Relaxed structures: Fm-3m NaF(100) on Pnnm CaBr2(010)

8 cells of NaF(100) on 3 of CaBr2(010), with [011] along [100]; the film is strained by +2.6% and +1.1% in the plane and −0.4% along its normal. The learned potential PET-MAD placed the film on the substrate, for up to three pairs of terminations. DFT then relaxed up to 6 Å on each side of the interface, with the rest of the substrate held and the rest of the film rigid, and the same atoms of each slab alone.

The interface (36 Br, 18 Ca, 64 F and 64 Na atoms), relaxed in r2SCAN+rVV10:
182
Lattice="0 6.5956 0 -12.9992 0 0 0 0 51.2" pbc="T T F"
Br -12.993 4.556 6.756
Br -8.66 4.556 6.756
Br -4.327 4.556 6.756
Ca -10.828 3.348 8.067
Ca -6.495 3.348 8.067
Ca -2.162 3.348 8.067
Br -12.995 1.597 9.029
Br -8.662 1.597 9.029
Br -4.329 1.597 9.029
Br -10.831 4.977 10.396
Br -6.498 4.977 10.396
Br -2.165 4.977 10.396
Ca -12.998 6.592 11.423
Ca -8.665 6.592 11.423
Ca -4.332 6.592 11.423
Br -10.833 1.485 12.615
Br -6.5 1.485 12.615
Br -2.167 1.485 12.615
Br -8.666 4.783 13.664
Br -4.333 4.783 13.664
Br 0 4.783 13.664
Ca -10.833 3.298 14.863
Ca -6.5 3.298 14.863
Ca -2.167 3.298 14.863
Br -8.666 1.812 16.063
Br -4.333 1.812 16.063
Br 0 1.812 16.063
Br -10.833 5.11 17.112
Br -6.5 5.11 17.112
Br -2.167 5.11 17.112
Ca -8.666 0 18.311
Ca -4.333 0 18.311
Ca 0 0 18.311
Br -10.833 1.485 19.511
Br -6.5 1.485 19.511
Br -2.167 1.485 19.511
Br -8.666 4.783 20.56
Br -4.333 4.783 20.56
Br 0 4.783 20.56
Ca -6.553 3.3 21.737
Ca -2.111 3.3 21.738
Ca -10.832 3.241 21.827
Br -4.332 1.675 22.541
Br -8.631 1.619 22.752
Br -0.032 1.618 22.754
Br -10.825 5.126 24.104
Br -6.602 4.86 24.208
Br -2.057 4.857 24.21
Ca -4.329 6.55 24.688
Ca -12.945 0.085 25.328
Ca -8.706 0.09 25.327
Br -10.827 1.966 25.744
Br -6.319 1.55 25.892
Br -2.335 1.542 25.897
F -12.604 6.1 27.491
F -9.034 6.103 27.493
Na -10.809 4.304 27.937
Na -10.807 1.293 28.394
Na -7.466 4.477 28.401
Na -1.151 4.477 28.406
Na -7.417 1.296 28.502
Na -4.307 1.278 28.482
Na -1.198 1.294 28.501
F -12.489 2.87 28.536
F -9.127 2.87 28.532
Na -4.306 4.53 28.636
F -5.922 6.143 28.599
F -2.694 6.143 28.604
F -5.885 2.94 28.703
F -2.728 2.939 28.706
F -10.806 1.157 30.664
Na -12.425 2.907 30.745
Na -9.188 2.908 30.743
F -10.806 4.597 30.668
F -7.61 1.203 30.781
F -4.307 1.234 30.849
F -1.004 1.202 30.782
F -7.6 4.566 30.778
F -1.014 4.566 30.781
Na -12.439 6.161 30.848
Na -9.174 6.161 30.847
Na -5.918 6.182 30.818
Na -2.695 6.182 30.82
Na -5.925 2.895 30.864
Na -2.687 2.894 30.865
F -4.307 4.547 30.903
F -12.411 2.887 33.04
F -9.201 2.888 33.039
Na -10.806 1.241 33.058
Na -7.562 1.239 33.075
Na -4.306 1.234 33.093
Na -1.051 1.239 33.076
F -5.949 2.886 33.103
F -2.663 2.886 33.103
Na -10.806 4.532 33.058
Na -7.558 4.537 33.075
Na -4.306 4.544 33.113
Na -1.055 4.537 33.076
F -12.412 6.184 33.078
F -9.2 6.184 33.077
F -5.95 6.189 33.094
F -2.663 6.189 33.095
F -10.806 1.239 35.356
F -7.556 1.239 35.356
F -4.306 1.239 35.356
F -1.056 1.239 35.356
Na -12.431 2.888 35.356
Na -9.181 2.888 35.356
Na -5.931 2.888 35.356
Na -2.681 2.888 35.356
F -10.806 4.537 35.356
F -7.556 4.537 35.356
F -4.306 4.537 35.356
F -1.056 4.537 35.356
Na -12.431 6.186 35.356
Na -9.181 6.186 35.356
Na -5.931 6.186 35.356
Na -2.681 6.186 35.356
Na -10.806 1.239 37.62
Na -7.556 1.239 37.62
Na -4.306 1.239 37.62
Na -1.056 1.239 37.62
F -12.431 2.888 37.62
F -9.181 2.888 37.62
F -5.931 2.888 37.62
F -2.681 2.888 37.62
Na -10.806 4.537 37.62
Na -7.556 4.537 37.62
Na -4.306 4.537 37.62
Na -1.056 4.537 37.62
F -12.431 6.186 37.62
F -9.181 6.186 37.62
F -5.931 6.186 37.62
F -2.681 6.186 37.62
F -10.806 1.239 39.883
F -7.556 1.239 39.883
F -4.306 1.239 39.883
F -1.056 1.239 39.883
Na -12.431 2.888 39.883
Na -9.181 2.888 39.883
Na -5.931 2.888 39.883
Na -2.681 2.888 39.883
F -10.806 4.537 39.883
F -7.556 4.537 39.883
F -4.306 4.537 39.883
F -1.056 4.537 39.883
Na -12.431 6.186 39.883
Na -9.181 6.186 39.883
Na -5.931 6.186 39.883
Na -2.681 6.186 39.883
Na -10.8 1.242 42.163
Na -7.55 1.242 42.163
Na -4.3 1.242 42.163
Na -1.05 1.242 42.163
F -12.424 2.891 42.159
F -9.174 2.891 42.159
F -5.924 2.891 42.159
F -2.674 2.891 42.159
Na -10.8 4.54 42.163
Na -7.55 4.54 42.163
Na -4.3 4.54 42.163
Na -1.05 4.54 42.163
F -12.424 6.189 42.159
F -9.174 6.189 42.159
F -5.924 6.189 42.159
F -2.674 6.189 42.159
Na -12.43 2.885 44.425
Na -9.181 2.885 44.425
Na -5.931 2.885 44.425
Na -2.681 2.885 44.425
Na -12.43 6.183 44.425
Na -9.181 6.183 44.425
Na -5.931 6.183 44.425
Na -2.681 6.183 44.425
F -10.804 1.237 44.458
F -7.554 1.237 44.458
F -4.304 1.237 44.458
F -1.055 1.237 44.458
F -10.804 4.535 44.458
F -7.554 4.535 44.458
F -4.304 4.535 44.458
F -1.055 4.535 44.458

The strained slab of Fm-3m NaF(100) alone (64 F and 64 Na atoms), relaxed in r2SCAN+rVV10:
128
Lattice="0 6.5956 0 -12.9992 0 0 0 0 30.24" pbc="T T F"
Na -10.805 1.246 7.176
Na -7.555 1.246 7.176
Na -4.306 1.247 7.175
Na -1.055 1.246 7.176
F -12.429 2.896 7.159
F -9.18 2.896 7.159
F -5.93 2.895 7.159
F -2.679 2.896 7.159
Na -10.805 4.544 7.176
Na -7.555 4.544 7.175
Na -4.305 4.544 7.177
Na -1.055 4.545 7.175
F -12.429 6.194 7.159
F -9.179 6.194 7.158
F -5.929 6.193 7.159
F -2.68 6.193 7.159
F -10.805 1.247 9.445
F -7.555 1.248 9.445
F -4.305 1.248 9.445
F -1.055 1.248 9.445
Na -12.43 2.896 9.441
Na -9.181 2.896 9.441
Na -5.931 2.896 9.443
Na -2.68 2.896 9.443
F -10.805 4.546 9.445
F -7.555 4.546 9.445
F -4.305 4.546 9.446
F -1.055 4.546 9.445
Na -12.43 6.194 9.443
Na -9.181 6.193 9.443
Na -5.931 6.194 9.441
Na -2.681 6.194 9.441
Na -10.806 1.25 11.722
Na -7.556 1.249 11.721
Na -4.306 1.249 11.722
Na -1.057 1.249 11.721
F -12.43 2.899 11.721
F -9.18 2.898 11.721
F -5.93 2.898 11.721
F -2.68 2.898 11.721
Na -10.806 4.547 11.722
Na -7.556 4.547 11.722
Na -4.306 4.547 11.722
Na -1.056 4.547 11.722
F -12.43 6.196 11.721
F -9.18 6.196 11.721
F -5.93 6.196 11.721
F -2.68 6.196 11.721
F -10.805 1.25 13.997
F -7.555 1.25 13.997
F -4.305 1.25 13.997
F -1.055 1.25 13.997
Na -12.43 2.899 13.997
Na -9.18 2.899 13.997
Na -5.93 2.899 13.997
Na -2.68 2.899 13.997
F -10.805 4.548 13.997
F -7.555 4.548 13.997
F -4.305 4.548 13.997
F -1.055 4.548 13.997
Na -12.43 6.197 13.997
Na -9.18 6.197 13.997
Na -5.93 6.197 13.997
Na -2.68 6.197 13.997
Na -10.805 1.25 16.261
Na -7.555 1.25 16.261
Na -4.305 1.25 16.261
Na -1.055 1.25 16.261
F -12.43 2.899 16.261
F -9.18 2.899 16.261
F -5.93 2.899 16.261
F -2.68 2.899 16.261
Na -10.805 4.548 16.261
Na -7.555 4.548 16.261
Na -4.305 4.548 16.261
Na -1.055 4.548 16.261
F -12.43 6.197 16.261
F -9.18 6.197 16.261
F -5.93 6.197 16.261
F -2.68 6.197 16.261
F -10.805 1.25 18.524
F -7.555 1.25 18.524
F -4.305 1.25 18.524
F -1.055 1.25 18.524
Na -12.43 2.899 18.524
Na -9.18 2.899 18.524
Na -5.93 2.899 18.524
Na -2.68 2.899 18.524
F -10.805 4.548 18.524
F -7.555 4.548 18.524
F -4.305 4.548 18.524
F -1.055 4.548 18.524
Na -12.43 6.197 18.524
Na -9.18 6.197 18.524
Na -5.93 6.197 18.524
Na -2.68 6.197 18.524
Na -10.799 1.253 20.804
Na -7.549 1.253 20.804
Na -4.299 1.253 20.804
Na -1.049 1.253 20.804
F -12.422 2.903 20.8
F -9.173 2.903 20.8
F -5.923 2.903 20.8
F -2.673 2.903 20.8
Na -10.799 4.551 20.804
Na -7.549 4.551 20.804
Na -4.299 4.551 20.804
Na -1.049 4.551 20.804
F -12.422 6.2 20.8
F -9.173 6.2 20.8
F -5.923 6.2 20.8
F -2.673 6.2 20.8
F -10.803 1.249 23.099
F -7.553 1.249 23.099
F -4.303 1.249 23.099
F -1.053 1.249 23.099
Na -12.429 2.897 23.066
Na -9.179 2.897 23.066
Na -5.93 2.897 23.066
Na -2.68 2.897 23.066
F -10.803 4.546 23.099
F -7.553 4.546 23.099
F -4.303 4.546 23.099
F -1.053 4.546 23.099
Na -12.429 6.194 23.066
Na -9.179 6.194 23.066
Na -5.93 6.194 23.066
Na -2.68 6.194 23.066
